Relaxed structures: amorphous La50Hf28Bi22 oxide

A learned potential made each cell by melting and quenching, and DFT then relaxed it at 0 K.

A cell of the glass, with its volume free (Bi9Hf11La19O64), relaxed in r2SCAN+rVV10:
103
Lattice="11.8514 0 0 0 11.8514 0 0 0 11.8514" pbc="T T T"
O 3.932 8.72 0.139
Bi 7.354 0.51 0.21
O 3.143 2.435 0.242
O 1.133 8.836 0.214
O 8.747 2.822 0.428
O 7.274 8.624 0.508
O 5.637 11.018 0.478
La 1.264 3.999 0.566
O 5.63 4.13 0.973
O 3.215 5.738 1.1
Hf 11.681 7.03 1.146
La 9.705 9.814 1.076
La 4.188 0.951 1.584
O 8.022 5.541 1.576
Bi 5.259 6.305 1.627
Hf 7.439 3.592 1.666
Hf 2.728 8.943 1.73
O 11.376 5.212 1.823
O 6.541 1.676 2.065
O 8.07 11.125 2.09
O 11.543 10.297 2.305
O 3.486 10.637 2.445
O 1.335 7.592 2.46
O 10.318 7.802 2.489
La 6.173 9.734 2.586
O 4.04 7.954 2.899
O 10.349 1.138 3.031
O 1.539 3.66 3.001
O 1.528 0.924 3.185
La 10.843 3.384 3.427
O 7.876 3.523 3.603
O 5.068 5.381 3.556
La 2.529 5.781 3.604
O 6.924 7.834 3.568
Hf 11.831 11.675 3.62
La 8.801 6.487 3.695
O 4.026 1.691 3.795
La 8.133 0.893 3.989
Bi 11.808 8.207 4.367
Hf 2.139 2.376 4.477
O 6.34 10.985 4.548
La 5.462 3.308 4.629
O 0.494 6.071 4.762
O 1.215 10.353 4.757
La 3.451 11.054 4.891
O 10.049 4.812 5.026
O 3.179 3.943 5.277
La 5.5 7.151 5.272
O 9.794 8.17 5.305
O 9.462 2.182 5.461
O 0.346 2.936 5.457
O 10.947 11.815 5.49
O 3.152 6.642 5.828
O 2.449 0.987 5.987
O 7.85 6.211 5.971
O 6.79 2.164 6.12
O 4.227 9.116 6.191
Hf 11.597 5.092 6.342
La 8.372 3.944 6.516
O 5.425 4.982 6.566
O 0.885 8.205 6.584
Hf 10.929 1.658 6.69
La 6.451 10.375 6.819
Hf 8.815 7.694 7.031
La 11.825 10.303 6.983
O 4.784 0.08 7.099
Hf 3.445 4.903 7.07
O 6.72 8.11 7.22
Hf 2.744 8.152 7.242
O 10.486 6.402 7.364
O 9.057 9.72 7.503
O 1.396 5.011 7.565
O 10.78 3.52 7.673
O 2.279 10.283 7.757
O 0.628 0.929 7.915
Bi 2.876 0.498 8.003
O 3.706 3.137 8.148
O 9.847 0.741 8.175
La 6.057 1.859 8.341
O 3.828 6.597 8.313
La 6.353 6.109 8.61
O 7.275 3.893 8.699
O 7.228 11.56 8.778
La 1.171 3.132 8.957
Hf 9.127 11.021 9.039
O 8.583 7.234 9.06
O 1.77 8.168 9.254
O 11.184 9.756 9.387
La 11.131 7.013 9.546
Bi 9.632 3.122 10.286
Bi 1.263 9.975 10.253
O 2.441 4.419 10.379
O 9.842 5.167 10.544
La 2.982 6.686 10.664
O 5.554 6.906 10.663
O 5.627 1.681 10.79
O 11.694 2.911 10.842
Bi 4.56 3.54 10.969
Bi 5.787 9.162 10.96
O 9.06 11.043 11.035
O 0.667 6.205 11.324
Bi 8.299 6.565 11.414
O 10.14 7.696 11.674

A cell of the glass, with its volume free (Bi8Hf11La20O64), relaxed in r2SCAN+rVV10:
103
Lattice="11.7924 0 0 0 11.7924 0 0 0 11.7924" pbc="T T T"
O 9.816 10.154 0.11
Hf 3.115 10.885 0.224
O 1.923 0.866 0.346
O 1.307 10.068 0.367
O 3.452 3.321 0.475
O 10.965 7.663 0.743
La 2.849 5.735 0.958
Bi 8.891 8.267 1.106
La 11.596 0.112 1.174
La 8.95 2.833 1.313
O 0.502 5.166 1.345
O 5.196 6.521 1.411
O 6.633 2.563 1.658
O 7.338 9.883 1.926
La 6.458 0.295 2.039
O 4.083 11.019 2.025
O 0.539 2.377 2.148
Bi 2.642 2.305 2.298
La 5.015 8.762 2.357
O 8.943 0.82 2.486
O 2.904 7.471 2.532
O 2.446 4.288 3.044
O 11.319 10.694 3.036
Hf 0.069 4.194 3.118
O 9.955 3.649 3.232
O 9.209 8.108 3.304
Bi 6.065 5.419 3.419
Bi 1.11 8.018 3.507
La 9.054 10.473 3.725
O 6.413 7.476 3.794
O 0.374 5.978 4.078
O 6.973 0.237 4.315
O 2.112 10.158 4.277
Bi 3.662 11.561 4.372
O 1.638 1.039 4.563
O 4.924 9.805 4.712
La 8.734 1.933 4.752
O 7.786 5.383 4.769
Hf 0.388 11.152 4.769
O 0.585 3.467 5.026
Hf 8.234 7.43 5.037
O 10.404 0.43 5.17
O 4.777 5.531 5.152
La 2.354 5.204 5.319
O 2.108 7.583 5.393
O 11.274 9.622 5.681
O 8.261 9.464 5.802
La 4.53 7.898 6.096
Hf 1.194 2.049 6.299
La 6.359 10.896 6.34
O 9.592 6.868 6.488
O 6.803 7.339 6.524
O 3.906 0.229 6.598
O 8.133 0.523 6.712
Bi 10.555 4.556 6.693
O 0.779 0.002 6.837
O 2.82 3.143 6.835
O 8.409 3.282 6.788
La 6.587 4.974 6.835
La 0.11 7.809 6.935
O 5.823 2.768 6.988
O 0.73 5.462 7.306
O 11.424 2.542 7.428
La 10.094 11.103 7.378
Hf 4.236 1.848 7.759
O 3.51 6.605 7.753
Hf 7.574 1.932 8.042
O 5.213 9.253 8.171
La 8.244 8.042 8.41
O 1.482 9.143 8.434
O 5.892 0.77 8.546
O 10.428 8.945 8.476
Hf 1.612 11.171 8.596
O 2.384 1.267 8.824
O 10.031 4.625 8.767
La 2.484 4.938 8.923
O 7.08 5.931 8.925
O 9.191 0.963 9.051
O 4.126 3.067 9.5
O 7.971 10.261 9.458
La 3.371 8.219 9.558
O 11.735 11.355 9.601
La 10.934 2.55 9.745
O 7.582 3.147 9.667
O 3.087 10.647 9.925
La 5.68 10.777 10.013
Hf 8.493 5.012 10.066
O 1.274 3.428 10.366
O 9.118 6.924 10.449
O 4.164 5.975 10.616
O 1.555 6.887 10.588
La 11.635 9.029 10.586
Hf 2.731 2.081 10.732
Hf 8.892 11.604 10.725
Bi 6.025 6.709 11.242
O 4.385 0.751 11.302
La 5.853 2.809 11.27
O 7.218 0.479 11.432
O 9.855 4.098 11.379
Bi 11.384 5.859 11.37
O 10.101 1.249 11.594
O 7.097 4.933 11.661
O 4.482 9.283 11.682

A cell of the glass, with its volume free (Bi9Hf10La19O62), relaxed in r2SCAN+rVV10:
100
Lattice="11.7287 0 0 0 11.7287 0 0 0 11.7287" pbc="T T T"
O 3.731 3.86 0.231
O 11.695 10.506 0.224
La 3.764 1.469 0.265
Bi 11.724 7.021 0.291
O 9.255 0.132 0.496
O 1.527 1.798 0.773
O 5.631 5.934 0.89
O 8.93 9.185 1.071
O 6.133 2.8 1.218
O 5.848 9.028 1.277
Hf 8.208 3.057 1.51
O 3.089 10.412 1.456
La 7.584 7.232 1.63
O 5.773 0.093 1.672
La 11.431 0.785 1.671
La 1.707 3.982 1.721
O 10.193 2.863 1.924
Hf 4.893 4.317 1.859
O 0.899 7.997 2.008
O 8.103 4.78 2.404
La 8.193 10.958 2.42
O 3.773 2.418 2.621
O 3.366 5.371 2.62
Hf 4.895 10.229 2.65
O 11.493 5.313 2.715
Hf 1.769 9.556 2.805
O 7.743 1.679 2.985
Hf 5.666 1.669 3.183
O 0.952 11.3 3.314
O 0.696 2.463 3.45
O 3.526 8.976 3.639
O 9.925 0.159 3.737
Hf 10.937 3.693 3.7
O 5.593 3.867 3.788
O 4.397 0.09 3.873
O 6.844 6.927 3.896
O 6.512 10.03 3.932
O 9.915 8.83 4.125
La 4.475 6.7 4.238
La 11.533 7.016 4.386
La 2.385 1.182 4.479
La 7.555 4.824 4.718
O 1.054 9.07 4.706
O 9.48 3.393 5.029
O 6.184 1.483 5.145
Bi 10.878 10.589 5.101
O 2.337 6.854 5.176
O 0.241 4.588 5.352
O 9.297 6.221 5.458
La 8.088 8.26 5.472
La 8.583 1.318 5.629
O 4.708 8.529 5.914
Hf 2.731 8.916 5.899
O 8.814 10.517 6.03
La 5.561 11.008 6.014
O 3.097 10.91 6.172
O 5.295 5.77 6.314
O 2.95 2.286 6.432
La 5.043 3.294 6.548
O 10.837 0.864 6.656
Bi 1.689 5.406 6.725
O 0.049 6.723 6.93
O 7.482 3.177 7.061
La 10.225 4.645 7.137
O 6.698 9.331 7.472
O 7.789 0.362 7.73
O 2.355 8.257 7.685
O 5.268 1.081 7.77
Bi 5.176 7.432 7.849
O 9.451 8.427 7.805
Hf 8.435 10.235 8.085
La 3.063 0.611 8.228
O 0.535 4.295 8.422
La 0.173 8.525 8.48
Bi 11.275 0.922 8.675
O 7.052 6.613 8.673
Bi 6.96 2.012 8.812
O 9.746 2.657 8.864
O 5.189 3.639 8.902
O 1.169 10.791 8.872
O 9.737 5.622 9.289
O 10.026 10.99 9.266
Hf 8.71 7.405 9.568
La 2.567 4.19 9.775
O 2.613 1.997 9.925
O 4.147 6.027 9.959
O 8.049 9.408 10.009
La 6.344 5.044 10.41
O 10.485 8.266 10.419
O 4.147 11.436 10.424
Bi 10.284 3.926 10.452
O 4.372 8.733 10.531
O 1.513 7.943 10.767
La 2.098 10.207 10.936
Bi 5.833 10.139 11.069
O 8.013 6.608 11.242
O 8.315 3.598 11.259
Hf 9.815 10.158 11.276
O 1.308 5.337 11.554
Bi 3.585 7.075 11.663

A cell of the glass, with its volume free (Bi8Hf11La18O61), relaxed in r2SCAN+rVV10:
98
Lattice="11.5252 0 0 0 11.5252 0 0 0 11.5252" pbc="T T T"
O 10.283 0.181 0.433
O 0.247 2.637 0.619
Bi 8.462 4.889 0.581
O 1.932 7.354 0.609
O 1.354 10.527 0.571
La 5.101 3.975 0.688
Hf 11.424 6.55 0.811
Bi 4.295 0.541 0.85
O 8.549 2.646 0.864
O 2.783 4.2 1.303
O 5.941 10.608 1.289
O 10.76 8.451 1.442
La 8.179 0.105 1.479
O 7.482 7.431 1.642
O 4.84 6.092 1.827
La 0.547 0.784 1.974
O 9.965 5.935 2.087
O 4.653 2.106 2.246
Hf 2.859 6.106 2.245
O 7.062 4.555 2.252
Bi 1.648 9.182 2.499
O 0.85 6.443 2.7
Hf 9.194 7.855 2.757
O 8.589 9.768 3.002
Hf 6.399 6.369 3.144
O 3.195 10.772 3.097
O 3.258 7.857 3.241
O 10.194 1.063 3.254
La 8.294 2.843 3.514
La 5.534 10.228 3.664
O 7.169 0.657 3.751
O 1.317 1.968 3.931
La 3.352 2.979 3.937
O 2.858 5.155 3.976
O 0.625 10.537 3.964
O 8.187 6.669 4.152
O 5.875 8.03 4.258
Bi 11.267 6.04 4.504
O 10.4 8.12 4.518
O 10.174 3.748 4.552
O 5.537 5.329 4.676
La 9.814 10.636 4.804
Hf 11.114 2.039 5.01
Bi 2.348 11.151 5.234
La 3.648 7.019 5.452
O 9.302 1.349 5.635
O 4.861 2.41 5.685
O 7.46 3.434 5.68
O 4.969 10.87 5.764
O 1.313 6.502 5.994
La 6.917 0.955 6.168
Hf 5.623 4.084 6.218
La 7.426 7.821 6.155
O 0.318 0.401 6.272
O 2.445 9.253 6.277
O 7.983 10.15 6.443
O 11.523 3.008 6.785
O 4.032 5.116 7.036
La 9.299 3.776 7.073
O 5.256 7.706 7.065
O 2.525 2.616 7.393
La 0.572 8.224 7.448
O 10.9 5.938 7.838
O 7.803 6.17 7.788
La 4.543 9.858 7.821
Hf 0.965 1.484 7.889
La 1.694 4.786 7.866
O 8.475 1.882 8.141
O 6.035 3.599 8.216
O 2.603 0.142 8.338
O 6.04 0.167 8.367
O 9.79 8.463 8.511
O 2.407 7.041 8.637
Bi 7.935 10.51 8.717
La 4.196 1.996 8.885
La 5.343 6.038 8.857
Hf 9.439 6.489 8.987
O 6.587 8.932 9.078
O 0.684 2.967 9.386
O 0.12 0.317 9.488
O 9.086 4.389 9.518
Bi 7.435 2.874 9.731
O 1.064 9.166 9.659
O 3.428 4.067 9.973
Hf 1.919 11.068 10.214
O 3.587 9.82 10.255
Hf 2.683 7.962 10.363
Bi 10.448 1.958 10.636
O 4.538 7.289 10.589
O 6.614 5.018 10.754
O 2.537 1.429 10.876
O 10.004 6.991 10.874
La 10.472 9.54 10.873
O 5.415 1.808 11.031
O 0.702 5.245 11.033
Hf 1.78 3.587 11.114
O 8.194 10.033 11.157
La 6.295 8.68 11.464

A cell of the glass, with its volume free (Bi8Hf11La20O64), relaxed in r2SCAN+rVV10:
103
Lattice="11.8816 0 0 0 11.8816 0 0 0 11.8816" pbc="T T T"
Hf 9.064 6.993 0.422
La 6.014 5.448 0.469
O 0.437 10.02 0.464
O 2.949 11.372 0.495
O 11.093 7.135 0.585
Bi 7.482 9.75 0.673
Hf 8.059 1.273 0.829
O 0.803 1.158 0.906
O 3.589 5.007 0.895
O 8.977 11.372 0.903
O 8.534 5.285 1.127
O 3.545 2.251 1.311
O 6.634 3.052 1.321
O 6.287 0.439 1.385
Hf 2.489 9.409 1.432
O 0.896 4.043 1.506
O 1.811 7.572 1.492
O 9.006 8.588 1.762
O 9.294 2.329 1.883
Hf 2.414 0.623 2.102
La 0.064 6.103 2.421
Hf 5.354 2.014 2.492
Hf 2.759 3.912 2.467
La 10.796 10.068 2.534
O 6.361 6.054 2.679
O 4.14 9.011 2.708
La 11.388 2.378 2.779
O 1.729 10.737 2.833
La 8.065 4.023 3.105
O 4.199 0.344 3.239
Bi 5.469 10.548 3.301
O 1.877 2.145 3.429
Bi 4.595 6.806 3.417
O 4.442 3.665 3.547
O 10.505 4.486 3.544
O 11.262 0.185 3.817
O 2.01 5.136 3.837
O 11.5 8.371 3.901
O 6.62 2.061 3.979
Bi 1.524 7.375 4.945
O 9.205 2.127 5.022
O 9.144 10.547 4.966
O 5.576 7.128 5.201
Bi 1.241 0.218 5.253
O 5.069 9.966 5.282
Hf 10.042 0.376 5.562
O 7.879 4.511 5.561
O 11.774 1.857 5.818
La 3.271 4.069 5.77
La 10.281 4.294 5.838
O 11.683 6.357 5.927
O 8.564 7.323 5.936
La 7.3 9.59 6.149
La 10.49 8.56 6.195
O 2.154 8.945 6.212
La 7.039 2.139 6.25
Hf 7.007 6.161 6.369
O 11.626 11.003 6.395
O 2.503 6.121 6.519
O 4.312 2.22 6.761
Bi 4.481 11.485 6.8
O 6.599 11.774 6.885
O 5.157 5.126 6.993
La 4.072 7.666 7.421
O 1.945 0.51 7.483
O 9.574 0.804 7.526
O 6.414 7.861 7.548
O 1.881 3.441 7.719
O 8.761 9.566 7.956
La 1.314 9.874 8.115
La 11.744 1.714 8.187
O 10.663 3.907 8.18
La 0.78 5.922 8.242
O 4.18 9.889 8.209
O 7.495 5.509 8.316
O 11.496 8.158 8.269
Hf 3.124 1.977 8.374
O 6.726 2.815 8.515
Hf 5.614 4.711 8.9
O 2.31 7.59 9.014
O 4.555 0.647 9.109
La 7.822 7.874 9.375
La 9.025 11.296 9.46
O 4.146 3.348 9.682
La 8.905 4.144 9.764
O 4.948 6.279 9.897
O 11.382 11.617 9.852
O 1.669 1.538 10.01
O 2.112 10.491 10.098
Bi 5.953 2 10.315
O 1.295 5.239 10.417
O 9.353 6.284 10.384
O 7.005 10.265 10.456
La 4.454 10.537 10.466
O 6.692 4.161 10.629
O 8.306 1.633 10.752
Bi 11.531 8.501 10.85
O 9.518 9.072 10.903
La 2.903 6.823 11.127
Hf 1.026 11.739 11.159
La 2.047 3.372 11.359
O 7.176 7.559 11.729
O 3.783 8.826 11.853

A cell of the glass, with its volume free (Bi9Hf10La19O62), relaxed in r2SCAN+rVV10:
100
Lattice="11.6974 0 0 0 11.6974 0 0 0 11.6974" pbc="T T T"
O 0.245 8.535 0.325
O 11.102 3.725 0.436
La 0.701 1.789 0.521
La 8.599 3.294 0.518
Bi 5.157 1.782 0.692
O 3.031 2.157 0.678
La 3.762 7.146 0.708
La 9.838 9.819 0.677
La 11.067 6.372 0.788
O 4.378 4.814 0.884
O 9.685 1.058 0.97
O 5.94 7.617 1.157
Bi 1.41 10.111 1.207
O 8.934 7.675 1.444
O 5.146 11.547 1.481
O 1.813 5.749 1.752
O 7.369 1.937 2.05
O 2.497 8.482 2.23
O 8.873 4.488 2.515
O 11.529 10.411 2.567
La 3.11 3.844 2.686
O 8.532 10.431 2.738
Hf 8.774 0.746 2.769
O 4.964 2.496 2.802
O 1.219 2.384 2.907
La 7.289 8.1 2.984
O 11.337 6.977 3.191
Bi 10.82 4.009 3.278
Hf 1.586 6.727 3.478
O 2.908 11.048 3.461
La 5.066 0.458 3.827
O 10 2.051 3.786
O 3.787 6.992 3.754
La 7.025 3.663 3.946
Hf 3.468 9.233 3.968
O 5.504 9.653 4.006
O 7.087 6.04 4.312
La 10.841 9.017 4.331
Bi 1.181 0.93 4.43
O 7.571 0.887 4.538
O 1.593 8.406 4.634
O 4.773 4.342 4.822
O 1.533 5.183 4.784
O 8.613 8.4 5.014
O 3.138 1.42 5.264
O 10.319 4.64 5.265
Bi 5.109 6.36 5.331
La 7.564 10.491 5.627
O 9.936 11.154 5.683
O 0.345 2.429 5.971
O 3.452 9.692 5.966
O 7.824 3.741 6.148
La 9.515 2.071 6.189
La 8.683 6.301 6.223
O 5.38 0.402 6.414
Hf 0.322 4.661 6.447
O 11.635 9.002 6.597
Hf 3.42 11.562 6.78
La 3.937 3.431 6.938
La 2.087 7.872 6.872
O 1.332 11.587 7.019
O 3.796 5.942 7.196
O 0.277 6.445 7.221
Hf 11.157 10.798 7.193
O 1.753 3.816 7.636
O 6.72 5.98 7.835
O 10.854 1.024 7.939
O 10.55 4.09 7.935
O 9.076 7.801 7.925
O 7.175 10.405 7.891
Hf 1.031 1.94 7.953
O 7.954 1.302 8.103
O 2.985 1.471 8.083
Hf 6.117 0.534 8.382
O 5.575 2.571 8.441
O 4.283 10.762 8.424
Bi 5.26 7.39 8.462
La 7.603 3.705 8.568
O 10.24 10.185 8.832
O 1.82 8.953 8.944
La 11.257 7.804 9.145
Hf 8.355 9.258 9.13
O 0.46 2.45 9.863
O 6.684 8.359 9.889
Bi 2.765 10.575 9.893
La 9.832 0.622 10.03
Hf 10.928 4.158 9.98
O 9.261 2.834 10.052
O 4.683 6.385 10.223
O 0.232 5.865 10.281
O 5.701 0.265 10.385
Bi 4.561 4.279 10.559
O 9.421 8.178 10.584
O 8.266 10.656 10.706
O 6.666 4.287 10.804
O 9.372 5.305 10.888
O 3.966 9.34 11.131
La 7.577 6.71 11.318
O 0.018 11.394 11.35
Bi 5.987 10.196 11.584
